Relaxed point defects in PrGa4 (Imma)

Each is one defect in a periodic cell, named by the atoms that it adds and removes. Nearby atoms may have rearranged, and its site needn't be the most stable one. Unless it was free, the lattice is the bulk crystal's, which may come from another functional.

One Pr vacancy (Ga40Pr9), relaxed in r2SCAN:
49
Lattice="6.7408 3.2685 -6.8126 6.7408 3.2685 6.8126 -4.4939 -13.0739 0" pbc="T T T"
Ga 6.75 3.13 -6.729
Ga 4.514 -4.907 -5.313
Pr 4.494 -1.634 -5.253
Ga 2.265 -3.681 -4.085
Ga 6.723 0.413 -4.085
Ga 2.244 -6.416 -3.981
Ga 6.744 3.148 -3.981
Ga 0.027 -10.057 -2.676
Ga 0.043 -6.305 -2.653
Ga 4.467 -6.286 -2.676
Ga 4.503 -3.641 -2.678
Ga 4.485 0.372 -2.678
Ga 8.973 0.393 -2.681
Ga 8.945 3.037 -2.653
Ga -2.264 -11.438 -1.579
Ga 6.757 -4.905 -1.579
Pr 2.247 -1.639 -1.614
Pr 6.741 -1.63 -1.614
Pr 11.263 4.914 -1.587
Ga 2.259 -5.059 -1.49
Ga 6.729 1.79 -1.49
Ga 0.197 -9.59 -0.06
Ga 4.297 -6.752 -0.06
Ga 0.153 -6.763 -0.042
Ga 8.835 3.495 -0.042
Ga 0.013 -3.141 0.064
Ga 4.475 -3.113 0.064
Ga 8.979 -3.13 0.083
Ga 4.513 -0.155 0.064
Ga 8.975 -0.127 0.064
Ga 2.247 -8.171 1.181
Pr -2.204 -11.432 1.512
Pr 6.698 -4.911 1.512
Ga 6.759 -1.656 1.486
Ga 2.229 -1.612 1.486
Ga 11.215 4.907 1.5
Pr 2.242 -4.865 1.584
Pr 6.746 1.596 1.584
Ga 0.008 -9.481 2.665
Ga 0.001 -6.854 2.656
Ga 4.486 -6.862 2.665
Ga 4.509 -2.949 2.739
Ga 4.479 -0.319 2.739
Ga 8.986 3.586 2.656
Ga 2.254 -9.463 4.095
Ga 2.24 -6.88 4.095
Ga 6.755 -0.393 4.131
Pr 4.465 -4.914 5.226
Ga 4.494 -1.634 5.271

One Ga vacancy (Ga39Pr10), relaxed in r2SCAN:
49
Lattice="6.7408 3.2685 -6.8126 6.7408 3.2685 6.8126 -4.4939 -13.0739 0" pbc="T T T"
Ga 4.564 -4.903 -5.304
Pr 4.494 -1.634 -5.229
Ga 2.258 -6.198 -4.133
Ga 2.279 -3.615 -4.145
Ga 6.709 0.346 -4.145
Ga 6.73 2.929 -4.133
Ga 4.553 -3.578 -2.754
Ga 4.435 0.309 -2.754
Ga -0.047 -10.123 -2.729
Ga 4.541 -6.219 -2.729
Ga 8.98 0.316 -2.746
Ga 8.985 2.928 -2.685
Pr 2.247 -8.171 -1.583
Pr 2.255 -1.651 -1.585
Pr 6.733 -1.617 -1.585
Pr 11.249 4.899 -1.58
Ga -2.18 -11.435 -1.473
Ga 2.278 -4.913 -1.514
Ga 6.674 -4.908 -1.473
Ga 6.71 1.645 -1.514
Ga -0.01 -3.427 -0.082
Ga 8.986 -3.41 -0.109
Ga 8.997 0.158 -0.082
Ga 0.016 -9.844 -0.022
Ga 0.026 -6.522 -0.004
Ga 4.478 -6.499 -0.022
Ga 4.507 -3.34 -0.045
Ga 4.481 0.071 -0.045
Ga 8.962 3.253 -0.004
Ga 2.23 -1.63 1.506
Ga 6.758 -1.638 1.506
Ga 11.164 4.903 1.509
Pr -2.252 -11.451 1.604
Pr 2.249 -4.865 1.576
Pr 6.746 -4.891 1.604
Pr 6.739 1.596 1.576
Ga 0.054 -9.449 2.643
Ga 0.076 -6.898 2.642
Ga 4.44 -6.893 2.643
Ga 8.912 3.63 2.642
Ga 4.507 -2.926 2.683
Ga 4.481 -0.342 2.683
Ga 2.244 -9.459 4.046
Ga 2.25 -6.883 4.046
Ga 6.744 -2.928 4.127
Ga 6.748 -0.316 4.067
Pr 4.48 -4.899 5.233
Ga 4.494 -1.634 5.312
Ga 2.249 -9.664 6.704
